Relaxed structures: R-3m Bi(01-15) on I4/mmm Bi2O2Se(101)

3 cells of Bi(01-15) on 4 of Bi2O2Se(101), with [12-3-1] along [010]; the film is strained by −1.2% and −3.0% in the plane and +2.3% along its normal. The learned potential PET-MAD placed the film on the substrate, for up to three pairs of terminations. DFT then relaxed up to 6 Å on each side of the interface, with the rest of the substrate held and the rest of the film rigid, and the same atoms of each slab alone.

The interface (Bi84O48Se24), relaxed in r2SCAN+rVV10:
156
Lattice="7.769 0 0 -3.8845 12.8263 0 0 0 48" pbc="T T F"
Bi -0.015 1.358 6.886
Bi 3.869 1.358 6.886
Bi -1.958 7.771 6.886
Bi 1.927 7.771 6.886
O 1.941 2.593 7.062
O 5.825 2.593 7.062
O -0.001 9.007 7.062
O 3.883 9.007 7.062
Se 0.006 5.836 7.986
Se 3.89 5.836 7.986
Se -1.937 12.25 7.986
Se 1.948 12.25 7.986
O -0.001 2.232 8.866
O 3.884 2.232 8.866
O -1.943 8.645 8.866
O 1.942 8.645 8.866
Bi 1.94 3.426 9.075
Bi 5.824 3.426 9.075
Bi -0.003 9.839 9.075
Bi 3.882 9.839 9.075
Bi -0.001 0.46 10.461
Bi 3.884 0.46 10.461
Bi -1.943 6.873 10.461
Bi 1.941 6.873 10.461
O 1.942 1.754 10.746
O 5.827 1.754 10.746
O 0 8.167 10.746
O 3.885 8.167 10.746
Se 0 4.706 11.666
Se 3.884 4.706 11.666
Se -1.942 11.119 11.666
Se 1.942 11.119 11.666
O 0 1.205 12.592
O 3.885 1.205 12.592
O -1.942 7.618 12.592
O 1.942 7.618 12.592
Bi 1.942 2.407 12.974
Bi 5.827 2.407 12.974
Bi 0 8.82 12.974
Bi 3.884 8.82 12.974
Bi 1.942 5.828 14.061
Bi 5.827 5.828 14.061
Bi 0 12.241 14.061
Bi 3.885 12.241 14.061
O 1.942 0.617 14.443
O 5.827 0.617 14.443
O 0 7.03 14.443
O 3.885 7.03 14.443
Se 0 3.529 15.368
Se 3.884 3.529 15.368
Se -1.942 9.942 15.368
Se 1.942 9.942 15.368
O 0 0.029 16.294
O 3.885 0.029 16.294
O -1.942 6.442 16.294
O 1.942 6.442 16.294
Bi 1.942 1.231 16.676
Bi 5.827 1.231 16.676
Bi 0 7.644 16.676
Bi 3.885 7.644 16.676
Bi 1.942 4.652 17.763
Bi 5.827 4.652 17.763
Bi 0 11.065 17.763
Bi 3.885 11.065 17.763
O 0 5.854 18.145
O 3.884 5.854 18.145
O -1.942 12.267 18.145
O 1.942 12.267 18.145
Se 0 2.353 19.07
Se 3.884 2.353 19.07
Se -1.942 8.766 19.07
Se 1.942 8.766 19.07
O 1.942 5.265 19.996
O 5.827 5.265 19.996
O 0 11.678 19.996
O 3.884 11.678 19.996
Bi 1.942 0.054 20.378
Bi 5.827 0.054 20.378
Bi 0 6.467 20.378
Bi 3.885 6.467 20.378
Bi 1.942 3.475 21.465
Bi 5.827 3.475 21.465
Bi 0 9.888 21.465
Bi 3.884 9.888 21.465
O 0 4.677 21.847
O 3.885 4.677 21.847
O -1.942 11.09 21.847
O 1.942 11.09 21.847
Se -0.005 1.152 22.74
Se 3.882 1.157 22.747
Se -1.946 7.562 22.734
Se 1.936 7.566 22.736
O 1.933 4.136 23.699
O 5.822 4.136 23.692
O 0 10.542 23.7
O 3.882 10.55 23.692
Bi -0.006 5.41 23.957
Bi 3.89 5.409 23.97
Bi -1.947 11.811 23.981
Bi 1.949 11.818 23.975
Bi 1.925 2.477 25.361
Bi 5.812 2.455 25.368
Bi 0.004 8.872 25.365
Bi 3.881 8.866 25.379
O -0.017 3.635 25.537
O 3.877 3.626 25.545
O -1.943 10.034 25.561
O 1.937 10.051 25.574
Se 7.761 0.001 26.508
Se 1.948 6.478 26.533
Se 5.771 6.485 26.503
Se 3.884 0.03 26.561
O 1.915 3.291 27.367
O 5.819 3.275 27.379
O -0.003 9.65 27.392
O 3.884 9.647 27.397
Bi -0.054 4.565 27.529
Bi 3.88 4.521 27.563
Bi -1.926 10.876 27.592
Bi 1.924 10.933 27.578
Bi 2.623 8.01 29.961
Bi 3.848 12.411 30.266
Bi 1.37 3.685 30.394
Bi 2.597 0.974 30.84
Bi -2.758 9.639 30.923
Bi 3.802 5.389 31.02
Bi 5.479 2.525 32.148
Bi -1.003 6.788 32.097
Bi 0.29 11.031 32.103
Bi 1.474 8.344 32.775
Bi 2.665 12.661 33.03
Bi 0.091 4.127 33.071
Bi 1.799 1.258 33.871
Bi 4.324 9.84 34.003
Bi 3.044 5.606 34.094
Bi 5.535 7.179 34.842
Bi -0.972 11.411 34.822
Bi 4.175 2.88 34.85
Bi 5.734 0.087 36.308
Bi -0.74 4.362 36.308
Bi 0.555 8.638 36.308
Bi 0.431 1.674 37.14
Bi 1.726 5.949 37.14
Bi 3.021 10.225 37.14
Bi 3.377 3.126 38.315
Bi 4.672 7.401 38.315
Bi -1.802 11.677 38.315
Bi 4.539 0.441 39.062
Bi 5.834 4.716 39.062
Bi -0.64 8.992 39.062
Bi -0.236 1.875 40.269
Bi 1.059 6.151 40.269
Bi 2.354 10.426 40.269
Bi 2.21 3.47 41.083
Bi 3.505 7.745 41.083
Bi -2.969 12.021 41.083

The strained slab of R-3m Bi(01-15) alone (Bi36), relaxed in r2SCAN+rVV10:
36
Lattice="7.769 0 0 -3.8845 12.8263 0 0 0 25.6" pbc="T T F"
Bi 1.29 3.756 7.353
Bi 2.586 8.031 7.353
Bi 3.88 12.306 7.353
Bi 2.429 1.069 8.192
Bi 3.725 5.344 8.192
Bi -2.749 9.62 8.192
Bi 5.454 2.511 9.304
Bi -1.02 6.786 9.304
Bi 0.275 11.062 9.304
Bi 0.108 4.103 10.102
Bi 1.403 8.378 10.102
Bi 2.697 12.654 10.102
Bi 1.744 1.292 11.248
Bi 3.039 5.568 11.248
Bi 4.334 9.843 11.248
Bi 4.226 2.87 12.035
Bi 5.521 7.146 12.035
Bi -0.953 11.421 12.035
Bi 5.76 0.062 13.533
Bi -0.714 4.338 13.533
Bi 0.581 8.613 13.533
Bi 0.457 1.649 14.364
Bi 1.752 5.925 14.364
Bi 3.047 10.2 14.364
Bi 3.403 3.101 15.539
Bi 4.698 7.376 15.539
Bi -1.776 11.652 15.539
Bi 4.565 0.416 16.286
Bi 5.86 4.692 16.286
Bi -0.614 8.967 16.286
Bi -0.209 1.851 17.493
Bi 1.085 6.126 17.493
Bi 2.38 10.402 17.493
Bi 2.236 3.445 18.307
Bi 3.531 7.721 18.307
Bi -2.943 11.996 18.307
